Relaxed structures: Fm-3m Cu(110) on R-3 ZnSnF6(01-12)

6 cells of Cu(110) on 2 of ZnSnF6(01-12), with [1-10] along [2-1-10]; the film is strained by +2.4% and −0.9% in the plane and −0.7% along its normal. The learned potential PET-MAD placed the film on the substrate, for up to three pairs of terminations. DFT then relaxed up to 6 Å on each side of the interface, with the rest of the substrate held and the rest of the film rigid, and the same atoms of each slab alone.

The interface (Cu60F60Sn10Zn10), relaxed in r2SCAN+rVV10:
140
Lattice="5 0 0 0 10.9695 0 0 0 44.8" pbc="T T F"
F 3.209 4.758 6.805
F 3.209 10.243 6.805
F 0.847 0.159 8.113
F 1.49 2.899 8.056
F 0.847 5.644 8.113
F 1.49 8.383 8.056
Sn 2.477 4.571 8.548
Sn 2.477 10.056 8.548
Zn 0.012 1.805 8.749
Zn 0.012 7.29 8.749
F 3.369 0.788 9.142
F 4.037 3.456 9.13
F 3.369 6.273 9.142
F 4.037 8.941 9.13
F 1.826 4.374 10.421
F 1.826 9.859 10.421
F 0.788 1.616 10.564
F 0.788 7.101 10.564
F 3.407 2.421 11.803
F 4.126 5.192 11.797
F 3.407 7.906 11.803
F 4.126 10.677 11.797
Sn 0 1.39 12.353
Zn 2.5 4.132 12.353
Sn 0 6.875 12.353
Zn 2.5 9.617 12.353
F 1.609 0.372 12.895
F 0.87 3.082 12.9
F 1.609 5.856 12.895
F 0.87 8.567 12.9
F 4.261 1.165 14.176
F 3.239 3.894 14.213
F 4.261 6.649 14.176
F 3.239 9.379 14.213
F 1.63 1.977 15.488
F 0.891 4.687 15.494
F 1.63 7.462 15.488
F 0.891 10.172 15.494
Zn 0 0.927 16.035
Sn 2.5 3.669 16.035
Zn 0 6.411 16.035
Sn 2.5 9.154 16.035
F 4.109 2.651 16.577
F 3.37 5.361 16.582
F 4.109 8.136 16.577
F 3.37 10.846 16.582
F 0.739 0.689 17.894
F 1.761 3.444 17.858
F 0.739 6.173 17.894
F 1.761 8.928 17.858
F 3.391 1.482 19.175
F 4.13 4.256 19.17
F 3.391 6.966 19.175
F 4.13 9.741 19.17
Sn 0 0.46 19.706
Zn 2.503 3.202 19.722
Sn 0 5.946 19.702
Zn 2.504 8.686 19.727
F 0.888 2.129 20.288
F 1.585 4.906 20.271
F 0.886 7.615 20.287
F 1.587 10.39 20.271
F 4.237 0.226 21.524
F 4.218 5.72 21.513
F 3.264 2.936 21.598
F 3.256 8.423 21.613
F 1.649 0.961 22.931
F 0.969 3.779 22.893
F 1.649 6.443 22.905
F 0.95 9.248 22.931
Zn 4.987 5.435 23.309
Zn 4.985 10.915 23.346
Sn 2.55 2.675 23.425
Sn 2.546 8.155 23.443
F 4.13 1.597 24.02
F 3.53 4.314 24.06
F 4.125 7.062 24.054
F 3.5 9.806 24.081
F 1.687 2.531 25.175
F 1.679 7.91 25.181
Cu 1.687 3.406 27.022
Cu 1.692 7.033 27.021
Cu 4.195 7.032 27.049
Cu 1.677 10.705 27.025
Cu 4.186 10.704 27.015
Cu 4.191 3.408 27.061
Cu 0.444 5.221 28.148
Cu 0.428 1.554 28.159
Cu 2.94 1.554 28.163
Cu 2.936 5.221 28.152
Cu 0.43 8.885 28.158
Cu 2.942 8.885 28.161
Cu 1.684 3.387 29.424
Cu 4.184 3.39 29.45
Cu 1.685 7.053 29.425
Cu 4.184 7.05 29.443
Cu 1.686 10.704 29.445
Cu 4.183 10.704 29.446
Cu 0.435 1.562 30.682
Cu 2.932 1.563 30.685
Cu 0.432 5.221 30.678
Cu 2.932 5.22 30.679
Cu 0.434 8.876 30.682
Cu 2.932 8.876 30.685
Cu 1.682 3.394 31.913
Cu 4.182 3.391 31.922
Cu 1.682 7.046 31.914
Cu 4.182 7.049 31.92
Cu 1.682 10.704 31.926
Cu 4.182 10.704 31.924
Cu 0.432 1.563 33.175
Cu 2.932 1.563 33.175
Cu 0.432 5.22 33.175
Cu 2.932 5.22 33.175
Cu 0.432 8.876 33.175
Cu 2.932 8.876 33.175
Cu 1.684 3.391 34.403
Cu 4.184 3.391 34.403
Cu 1.684 7.048 34.403
Cu 4.184 7.048 34.403
Cu 1.684 10.704 34.403
Cu 4.184 10.704 34.403
Cu 0.439 1.563 35.623
Cu 2.939 1.563 35.623
Cu 0.439 5.22 35.623
Cu 2.939 5.22 35.623
Cu 0.439 8.876 35.623
Cu 2.939 8.876 35.623
Cu 1.688 3.389 36.92
Cu 4.188 3.389 36.92
Cu 1.688 7.046 36.92
Cu 4.188 7.046 36.92
Cu 1.688 10.702 36.92
Cu 4.188 10.702 36.92
Cu 0.437 1.561 38.031
Cu 2.937 1.561 38.031
Cu 0.437 5.217 38.031
Cu 2.937 5.217 38.031
Cu 0.437 8.874 38.031
Cu 2.937 8.874 38.031

The strained slab of Fm-3m Cu(110) alone (Cu60), relaxed in r2SCAN+rVV10:
60
Lattice="5 0 0 0 10.9695 0 0 0 24" pbc="T T F"
Cu 1.683 3.388 6.483
Cu 4.183 3.388 6.484
Cu 1.683 7.046 6.484
Cu 4.183 7.046 6.484
Cu 1.683 10.702 6.484
Cu 4.183 10.702 6.484
Cu 0.433 1.56 7.587
Cu 2.933 1.561 7.588
Cu 0.432 5.217 7.586
Cu 2.932 5.217 7.586
Cu 0.433 8.874 7.587
Cu 2.933 8.874 7.587
Cu 1.68 3.39 8.895
Cu 4.18 3.39 8.895
Cu 1.681 7.046 8.894
Cu 4.181 7.046 8.895
Cu 1.681 10.702 8.896
Cu 4.181 10.702 8.895
Cu 0.428 1.561 10.121
Cu 2.929 1.561 10.121
Cu 0.429 5.218 10.121
Cu 2.929 5.218 10.121
Cu 0.428 8.874 10.121
Cu 2.929 8.874 10.121
Cu 1.676 3.389 11.37
Cu 4.176 3.39 11.371
Cu 1.676 7.046 11.37
Cu 4.176 7.046 11.37
Cu 1.675 10.702 11.37
Cu 4.176 10.702 11.37
Cu 0.424 1.561 12.618
Cu 2.924 1.561 12.618
Cu 0.424 5.218 12.618
Cu 2.924 5.218 12.618
Cu 0.424 8.874 12.618
Cu 2.924 8.874 12.618
Cu 1.676 3.389 13.847
Cu 4.176 3.389 13.847
Cu 1.676 7.046 13.847
Cu 4.176 7.046 13.847
Cu 1.676 10.702 13.847
Cu 4.176 10.702 13.847
Cu 0.43 1.561 15.067
Cu 2.93 1.561 15.067
Cu 0.43 5.218 15.067
Cu 2.93 5.218 15.067
Cu 0.43 8.874 15.067
Cu 2.93 8.874 15.067
Cu 1.679 3.388 16.364
Cu 4.18 3.388 16.364
Cu 1.679 7.044 16.364
Cu 4.18 7.044 16.364
Cu 1.679 10.7 16.364
Cu 4.18 10.7 16.364
Cu 0.429 1.559 17.474
Cu 2.929 1.559 17.474
Cu 0.429 5.215 17.474
Cu 2.929 5.215 17.474
Cu 0.429 8.872 17.474
Cu 2.929 8.872 17.474
